Relaxed surfaces of Cd3Au2 (P-3m1)

Miller indices refer to the conventional cell with roughly a = 4.6 Å, c = 5.7 Å. A slab's termination, or an adsorbate's site, needn't be the most stable one. Unless it was free, the lattice is the bulk crystal's, which may come from another functional.

A (01-11) slab (10 Au and 15 Cd atoms), relaxed in r2SCAN+rVV10:
25
Lattice="4.6043 0 0 -2.3021 6.9264 0 0 0 29.4569" pbc="T T F"
Cd 2.302 4.063 7.708
Cd 0 0.175 7.922
Au 0 5.58 7.869
Au 2.302 1.476 8.701
Cd 0 3.107 9.24
Cd 0 6.128 10.637
Au 0 0.784 10.923
Cd 2.302 2.323 11.4
Au 0 3.77 12.036
Cd 2.302 5.459 12.528
Cd 0 1.424 13.73
Au 2.302 3.076 14.127
Cd 0 4.591 14.728
Au 2.302 6.107 15.33
Cd 2.302 0.832 15.727
Cd 2.302 3.723 16.929
Au 0 5.412 17.421
Cd 2.302 6.859 18.057
Au 2.302 1.472 18.534
Cd 0 3.054 18.819
Cd 0 6.075 20.216
Au 0 0.78 20.756
Cd 2.302 2.081 21.534
Au 0 3.602 21.588
Cd 2.302 5.119 21.749

A (02-21) slab (24 Au and 36 Cd atoms), relaxed in r2SCAN+rVV10:
60
Lattice="9.2086 0 0 -2.3021 12.0084 0 0 0 25.6636" pbc="T T F"
Cd -2.254 11.97 7.463
Cd 2.345 3.991 7.761
Cd 6.933 3.991 7.821
Au 2.409 1.203 8.223
Au 6.896 1.208 8.302
Au 0.039 5.428 8.311
Au 4.631 5.439 8.324
Cd 6.946 6.874 8.815
Cd 0.048 2.674 8.949
Cd 2.324 6.86 8.881
Cd 4.638 2.694 9.012
Cd -0.012 10.521 9.165
Cd 4.657 10.513 9.16
Au 2.332 11.964 9.766
Au 0.021 7.914 10.001
Au 4.638 7.908 9.961
Au 6.899 11.956 10.299
Cd 2.332 9.404 10.833
Cd 2.387 1.187 11.014
Cd 6.927 9.34 10.961
Cd 6.831 1.194 11.117
Cd 0.069 5.228 11.133
Cd 4.548 5.265 11.149
Au 0.048 2.548 11.739
Au 6.926 6.658 11.803
Au 4.565 2.64 11.869
Au 2.291 6.736 11.94
Cd 6.939 4.026 12.537
Cd -0.045 7.996 12.85
Cd 4.649 7.984 12.814
Cd 2.317 11.873 12.792
Cd 2.287 4.107 12.871
Cd 6.874 11.955 13.126
Au 2.313 9.245 13.724
Au 2.341 1.332 13.794
Au 6.858 1.424 13.925
Au 6.887 9.323 13.86
Cd 0.075 2.778 14.547
Cd 0.056 10.715 14.515
Cd 4.536 10.752 14.53
Cd 4.52 2.785 14.65
Cd 6.886 6.641 14.703
Cd 2.273 6.577 14.831
Au 6.914 4.024 15.365
Au -0.034 8.073 15.703
Au 4.583 8.066 15.663
Au 2.272 4.017 15.897
Cd -0.053 5.468 16.503
Cd 4.616 5.459 16.499
Cd 2.268 1.278 16.652
Cd 6.858 1.298 16.715
Cd 2.28 9.121 16.782
Cd 6.867 9.107 16.849
Au -0.027 10.542 17.339
Au 0.01 2.764 17.362
Au 4.497 2.769 17.441
Au 4.565 10.553 17.352
Cd 6.88 11.989 17.842
Cd 2.259 11.99 17.902
Cd 6.858 4.01 18.2

A (11-20) slab (12 Au and 18 Cd atoms), relaxed in r2SCAN+rVV10:
30
Lattice="5.6635 0 0 0 7.9749 0 0 0 25.8907" pbc="T T F"
Cd 0 0 6.992
Cd 2.046 2.717 7.183
Cd 3.617 5.257 7.183
Au 4.838 2.656 7.259
Au 0.826 5.319 7.259
Au 0.925 1.316 9.4
Au 4.739 6.659 9.4
Cd 3.671 1.327 9.545
Cd 1.992 6.648 9.545
Cd 0 3.987 9.59
Cd 0 0 11.72
Cd 2.003 2.665 11.773
Cd 3.66 5.31 11.773
Au 4.755 2.651 11.861
Au 0.909 5.323 11.861
Au 0.909 1.336 14.03
Au 4.755 6.639 14.03
Cd 3.66 1.323 14.118
Cd 2.003 6.652 14.118
Cd 0 3.987 14.171
Cd 0 0 16.301
Cd 1.992 2.661 16.346
Cd 3.671 5.314 16.346
Au 4.739 2.672 16.49
Au 0.925 5.303 16.49
Au 0.826 1.332 18.631
Au 4.838 6.643 18.631
Cd 3.617 1.27 18.708
Cd 2.046 6.705 18.708
Cd 0 3.987 18.899

A (10-10) slab (16 Au and 24 Cd atoms), relaxed in r2SCAN+rVV10:
40
Lattice="7.299 0 0 1.4901 7.1452 0 0 0 30.3297" pbc="T T F"
Cd 0.013 0.011 7.412
Cd 4.277 0.433 8.596
Au 6.438 2.369 8.56
Cd 1.297 4.098 8.596
Au 3.633 5.819 8.56
Au 3.72 3.024 9.523
Cd 1.584 1.288 9.754
Cd 5.891 4.789 9.913
Au 8.007 6.509 10.064
Cd 5.701 1.812 11.203
Cd 2.937 5.211 11.203
Au 0.696 0.566 12.308
Cd 2.836 2.306 12.419
Au 5.078 4.128 12.64
Cd 7.203 5.856 12.709
Cd 7.429 2.996 13.803
Cd 4.449 6.661 13.803
Au 5.093 1.258 13.868
Au 2.271 4.729 13.868
Cd 0.041 0.034 15.021
Cd 4.353 3.539 15.309
Cd 4.265 0.577 16.527
Au 6.6 2.315 16.461
Cd 1.435 4.057 16.527
Au 3.613 5.989 16.461
Cd 5.98 4.862 17.62
Au 8.106 6.59 17.69
Cd 1.558 1.267 17.911
Au 3.698 3.007 18.021
Cd 5.993 1.761 19.127
Cd 2.947 5.507 19.127
Au 5.177 4.209 20.265
Cd 7.293 5.929 20.417
Cd 2.81 2.285 20.576
Au 0.674 0.548 20.806
Cd 7.417 3.14 21.734
Cd 4.588 6.62 21.734
Au 5.255 1.204 21.769
Au 2.252 4.899 21.769
Cd 4.382 3.562 22.918
